Relaxed surfaces of Ba2ZnAsN (P21/m)

Miller indices refer to the conventional cell with roughly a = 7.1 Å, b = 4.2 Å, c = 9.6 Å, beta = 115.9°. A slab's termination, or an adsorbate's site, needn't be the most stable one. Unless it was free, the lattice is the bulk crystal's, which may come from another functional.

A (001) slab (4 As, 8 Ba, 4 N and 4 Zn atoms), relaxed in r2SCAN+rVV10:
20
Lattice="4.1696 0 0 0 7.1149 0 0 0 31.028" pbc="T T F"
Ba 3.127 0.238 7.964
As 3.127 3.858 8.741
Zn 1.042 2.603 8.978
N 1.042 0.7 9.484
Ba 1.042 5.527 10.858
Ba 3.127 1.614 11.5
N 3.127 6.397 12.71
Zn 3.127 4.586 13.332
As 1.042 3.281 13.755
Ba 1.042 6.894 14.482
Ba 3.127 3.101 16.546
As 3.127 6.714 17.273
Zn 1.042 5.409 17.696
N 1.042 3.598 18.318
Ba 1.042 1.266 19.528
Ba 3.127 4.468 20.17
N 3.127 2.18 21.544
Zn 3.127 0.278 22.05
As 1.042 6.138 22.287
Ba 1.042 2.642 23.064

A (10-1) slab (4 As, 8 Ba, 4 N and 4 Zn atoms), relaxed in r2SCAN+rVV10:
20
Lattice="4.1696 0 0 0 9.1295 0 0 0 26.9228" pbc="T T F"
Ba 3.127 1.579 8.023
N 1.042 3.399 7.988
Ba 3.127 5.26 7.991
As 1.042 7.938 8.967
Zn 1.042 3.468 9.882
Zn 3.127 7.939 10.324
As 3.127 3.493 11.195
Ba 1.042 0.793 12.059
Ba 1.042 6.116 12.181
N 3.127 7.96 12.251
N 1.042 1.17 14.672
Ba 3.127 3.013 14.742
Ba 3.127 8.336 14.864
As 1.042 5.637 15.728
Zn 1.042 1.191 16.599
Zn 3.127 5.662 17.041
As 3.127 1.192 17.956
Ba 1.042 3.87 18.932
N 3.127 5.731 18.935
Ba 1.042 7.55 18.9

A (100) slab (4 As, 8 Ba, 4 N and 4 Zn atoms), relaxed in r2SCAN+rVV10:
20
Lattice="4.1696 0 0 0 9.6429 0 0 0 26.7767" pbc="T T F"
As 1.042 5.5 8.277
Ba 1.042 9.082 8.731
Ba 3.127 3.118 8.926
Zn 3.127 6.545 8.936
N 3.127 8.116 10.11
N 1.042 1.629 10.169
Zn 1.042 3.085 11.44
Ba 1.042 6.58 11.491
Ba 3.127 0.48 11.779
As 3.127 4.021 12.454
As 1.042 8.747 14.323
Ba 1.042 2.644 14.998
Zn 3.127 0.04 15.337
Ba 3.127 6.188 15.286
N 3.127 1.495 16.608
N 1.042 4.652 16.667
Zn 1.042 6.223 17.84
Ba 1.042 0.006 17.851
Ba 3.127 3.686 18.046
As 3.127 7.267 18.5

A (20-1) slab (6 As, 12 Ba, 6 N and 6 Zn atoms), relaxed in r2SCAN+rVV10:
30
Lattice="4.1696 0 0 0 17.3794 0 0 0 26.5751" pbc="T T F"
Ba 3.127 3.072 7.97
As 1.042 5.604 8.147
N 1.042 1.322 8.847
Zn 3.127 6.385 9.106
Ba 3.127 17.168 9.59
Ba 1.042 8.864 9.786
Zn 1.042 2.27 10.48
N 3.127 7.501 10.734
Ba 1.042 5.538 11.517
Ba 3.127 12.345 11.459
As 1.042 15.099 11.646
As 3.127 2.8 11.729
N 1.042 10.583 11.879
Zn 3.127 15.614 12.884
Ba 3.127 8.784 12.996
Ba 1.042 0.737 13.579
Zn 1.042 11.287 13.691
N 3.127 16.318 14.697
As 1.042 6.722 14.846
As 3.127 11.802 14.93
Ba 3.127 3.983 15.058
Ba 1.042 14.556 15.116
N 1.042 2.021 15.842
Zn 3.127 7.252 16.095
Ba 3.127 0.657 16.789
Ba 1.042 9.733 16.985
Zn 1.042 3.137 17.47
N 3.127 8.2 17.728
As 3.127 3.918 18.428
Ba 1.042 6.45 18.605

A (10-1) slab (6 As, 12 Ba, 6 N and 6 Zn atoms), relaxed in r2SCAN+rVV10 with the first 10 atoms held:
30
Lattice="4.1696 0 0 0 9.1295 0 0 0 33.6744" pbc="T T F"
N 1.042 1.173 14.652
Ba 3.127 3.045 14.707
Ba 3.127 8.33 14.869
As 1.042 5.612 15.754
Zn 1.042 1.25 16.564
Zn 3.127 5.635 17.11
As 3.127 1.273 17.92
Ba 1.042 7.684 18.806
Ba 1.042 3.84 18.967
N 3.127 5.712 19.023
Ba 3.127 1.579 8.024
N 1.042 3.399 7.982
Ba 3.127 5.261 7.988
As 1.042 7.934 8.972
Zn 1.042 3.471 9.876
Zn 3.127 7.934 10.33
As 3.127 3.498 11.186
Ba 1.042 0.793 12.052
Ba 1.042 6.114 12.194
N 3.127 7.956 12.257
N 1.042 8.059 21.417
Ba 3.127 0.771 21.48
Ba 3.127 6.092 21.623
As 1.042 3.387 22.488
Zn 1.042 8.08 23.344
Zn 3.127 3.414 23.799
As 3.127 8.08 24.702
Ba 1.042 1.624 25.687
N 3.127 3.486 25.693
Ba 1.042 5.306 25.651
